Relaxed point defects in Li3AlSb2 (Cmce)

Each is one defect in a periodic cell, named by the atoms that it adds and removes. Nearby atoms may have rearranged, and its site needn't be the most stable one. Unless it was free, the lattice is the bulk crystal's, which may come from another functional.

One interstitial H atom (Al8HLi24Sb16, charge +1), loosely relaxed in r2SCAN+rVV10:
49
Lattice="-6.3981 -6.5303 6.4372 6.3981 -6.5303 6.4372 -6.3981 6.5303 6.4372" pbc="T T T"
Li -1.527 -0.017 3.215
Li -1.596 -3.166 3.312
Li 1.542 -3.165 3.307
Sb -3.217 1.599 4.81
Sb -0.025 -1.571 5.04
Li -4.881 -3.319 6.307
Li -5.031 0.213 6.325
Al -1.67 0.071 6.374
Al -4.711 -6.533 6.452
Li 1.478 -6.544 6.451
Al 4.665 -6.54 6.451
Li -1.568 -3.41 6.482
Li 1.541 -3.35 6.546
Li -4.841 3.21 6.535
Sb -6.428 -4.99 7.858
Sb -3.255 -1.506 8.032
Sb -3.218 -8.117 8.063
Sb 3.172 -8.118 8.05
Sb -0.027 -4.983 8.244
Sb -6.438 1.582 8.25
H -1.942 -1.643 9.224
Al 1.685 -6.537 9.649
Li -7.988 -3.351 9.559
Li -4.909 -3.402 9.594
Al -8.122 -0.02 9.649
Li -4.924 -6.55 9.659
Al -1.713 -6.544 9.676
Li 1.55 -3.17 9.726
Al -4.796 0.077 9.723
Li -1.438 0.166 9.754
Li -1.464 -3.379 9.915
Sb 0.018 -8.093 11.114
Sb -6.423 -1.568 11.069
Sb -3.237 -4.963 11.269
Sb -9.616 1.559 11.257
Sb -3.228 1.594 11.288
Sb -0.022 -1.551 11.467
Li -1.583 -9.708 12.807
Li -7.989 -3.16 12.798
Li -4.853 -3.164 12.791
Al -4.726 -6.544 12.892
Li -1.551 -6.538 12.89
Li -7.927 -0.02 12.879
Li -1.61 -3.341 12.976
Sb -6.416 -4.948 14.288
Sb -3.223 -8.121 14.483
Li -4.842 -3.351 16.015
Li -7.983 -3.319 16.028
Li -4.9 -6.538 16.081

One interstitial H atom (Al8HLi24Sb16, charge -1), loosely relaxed in r2SCAN+rVV10:
49
Lattice="-6.3981 -6.5303 6.4372 6.3981 -6.5303 6.4372 -6.3981 6.5303 6.4372" pbc="T T T"
Li -1.545 -0.047 3.233
Li -1.582 -3.178 3.296
Li 1.528 -3.198 3.298
Sb -3.225 1.585 4.798
Sb -0.058 -1.629 5.074
Li -4.9 -3.125 6.344
Li -4.926 0.041 6.403
Al -1.728 0.013 6.414
Li 1.521 -3.417 6.526
Li -4.884 3.246 6.463
Li -1.773 -3.511 6.622
Al -4.138 -5.835 7.026
Sb -6.531 -5.004 7.831
Sb -3.212 -8.122 8.03
H -3.294 -4.72 7.951
Sb -3.253 -1.517 7.994
Sb -0.013 -5.048 8.216
Sb -6.442 1.564 8.21
Li -4.688 -3.542 9.374
Li -7.965 -3.375 9.541
Al 1.704 -6.561 9.624
Al -8.091 -0.064 9.616
Al -4.722 0.032 9.615
Li -4.981 -6.604 9.731
Al -1.705 -6.587 9.656
Li -1.617 -3.188 9.712
Li 1.483 -3.19 9.719
Li -1.519 -0.071 9.651
Sb -6.355 -1.627 10.991
Sb 0.014 -8.11 11.07
Sb -9.607 1.576 11.127
Sb -3.208 1.564 11.245
Sb -3.227 -5.034 11.278
Sb -0.06 -1.654 11.375
Li -7.965 -3.186 12.746
Li -1.61 -9.715 12.763
Li -4.827 -3.225 12.759
Li -7.829 -0.067 12.755
Al -1.637 -0.11 12.772
Li -4.87 -0.049 12.84
Al -4.743 -6.576 12.877
Li -1.53 -6.568 12.876
Li -1.585 -3.374 12.855
Sb -6.425 -4.986 14.277
Sb -3.232 -8.155 14.463
Sb -3.197 -1.61 14.452
Li -4.849 -3.355 15.953
Li -7.965 -3.35 16.01
Li -4.947 -6.597 16.144

One interstitial H atom (Al20HLi60Sb40, atomic moments summing to 0.4 μB), relaxed in r2SCAN+rVV10:
121
Lattice="0 -13.0605 0 12.7962 0 6.4372 -6.3981 -6.5303 12.8744" pbc="T T T"
Sb -0.002 -11.506 1.408
Sb 3.197 -1.582 1.607
Sb -0.031 -4.951 1.795
Li -1.559 -9.882 3.134
Li 4.832 -3.364 3.133
Li -1.51 -13.062 3.216
Li 1.498 -13.069 3.221
Al 4.696 -13.066 3.221
Li 1.567 -9.896 3.151
Al 1.666 -6.496 3.208
Li 4.867 -6.611 3.272
Li -1.579 -3.168 3.302
Li 1.555 -3.174 3.299
Li 4.819 -9.687 3.369
H 3.766 -8.182 3.671
Sb 0.011 -8.083 4.619
Sb 6.402 -1.56 4.621
Sb 3.19 -11.506 4.836
Sb 3.197 -4.955 4.818
Sb -0.012 -14.626 5.029
Sb 6.44 -8.083 5.07
Li -1.56 -9.703 6.344
Li 1.577 -9.702 6.343
Li 4.836 -3.179 6.347
Li 7.957 -3.174 6.349
Al -1.7 -13.057 6.434
Al 1.69 -13.075 6.437
Li 4.893 -13.068 6.44
Li 7.898 -13.058 6.432
Al 11.094 -13.059 6.438
Li 11.227 -9.708 6.352
Li -1.501 -6.53 6.435
Li 1.513 -6.534 6.433
Al 4.708 -6.536 6.433
Li 11.273 -6.526 6.434
Li 4.829 -9.875 6.514
Li 7.974 -9.889 6.541
Al 8.127 -6.516 6.455
Li -1.566 -3.355 6.523
Li 1.559 -3.356 6.518
Li 11.223 -3.338 6.515
Sb -0.002 -11.498 7.836
Sb 6.403 -4.967 7.844
Sb -3.204 -14.639 8.039
Sb 3.196 -14.645 8.048
Sb -3.201 -8.107 8.04
Sb 3.2 -8.108 8.047
Sb 9.587 -1.574 8.041
Sb 9.608 -8.109 8.059
Sb 6.395 -11.504 8.247
Sb 0 -4.973 8.244
Li -1.505 -13.059 9.644
Li -1.562 -9.876 9.561
Li 1.56 -9.88 9.565
Li 4.837 -3.356 9.568
Li 7.958 -3.354 9.567
Li -1.566 -16.236 9.738
Li 1.565 -16.24 9.738
Al -4.702 -13.061 9.651
Li 1.503 -13.057 9.652
Al 4.698 -13.061 9.655
Al 8.09 -13.057 9.656
Li 4.833 -9.705 9.74
Li 7.958 -9.704 9.743
Al -1.697 -6.529 9.651
Al 1.697 -6.53 9.656
Li 4.895 -6.528 9.652
Li 7.9 -6.527 9.659
Al 11.102 -6.527 9.658
Sb 6.397 -14.616 11.064
Sb -0.004 -8.083 11.066
Sb -3.198 -18.011 11.265
Sb -3.205 -11.464 11.256
Sb 3.196 -11.478 11.267
Sb 9.597 -11.477 11.264
Sb 3.197 -4.949 11.268
Sb 9.598 -4.95 11.269
Sb 0.001 -14.621 11.463
Sb 6.395 -8.09 11.469
Li -4.88 -16.285 12.745
Li 4.837 -16.236 12.784
Li 7.957 -16.236 12.782
Li -4.953 -12.988 12.816
Al -1.69 -13.045 12.843
Li -1.56 -9.708 12.792
Li 1.553 -9.713 12.79
Al 1.7 -13.063 12.874
Li 4.893 -13.059 12.874
Li 7.9 -13.057 12.868
Al -4.7 -6.532 12.872
Li -1.507 -6.528 12.881
Li 1.496 -6.522 12.877
Al 4.697 -6.529 12.874
Al 8.094 -6.528 12.87
Li -1.558 -16.42 12.956
Li 1.561 -16.414 12.968
Li -4.842 -9.864 12.96
Li 4.832 -9.883 12.96
Li 7.958 -9.882 12.959
Sb -0.011 -11.524 14.292
Sb 6.397 -4.97 14.278
Sb -3.265 -14.626 14.401
Sb 3.202 -14.64 14.483
Sb 3.191 -8.109 14.478
Sb -0.016 -18.022 14.699
Sb 6.399 -11.502 14.685
Li 4.834 -16.415 16.006
Li 7.961 -16.412 15.999
Li 1.56 -9.885 16.002
Li 1.503 -13.064 16.107
Al 4.696 -13.054 16.089
Al 1.692 -6.526 16.091
Li 4.891 -6.53 16.087
Li 7.9 -6.525 16.091
Li 1.558 -16.229 16.188
Li 4.835 -9.7 16.177
Li 7.954 -9.694 16.171
Sb 6.396 -14.611 17.503
Sb 3.201 -18.012 17.7
Sb 3.205 -11.463 17.696
Sb 6.394 -8.082 17.901
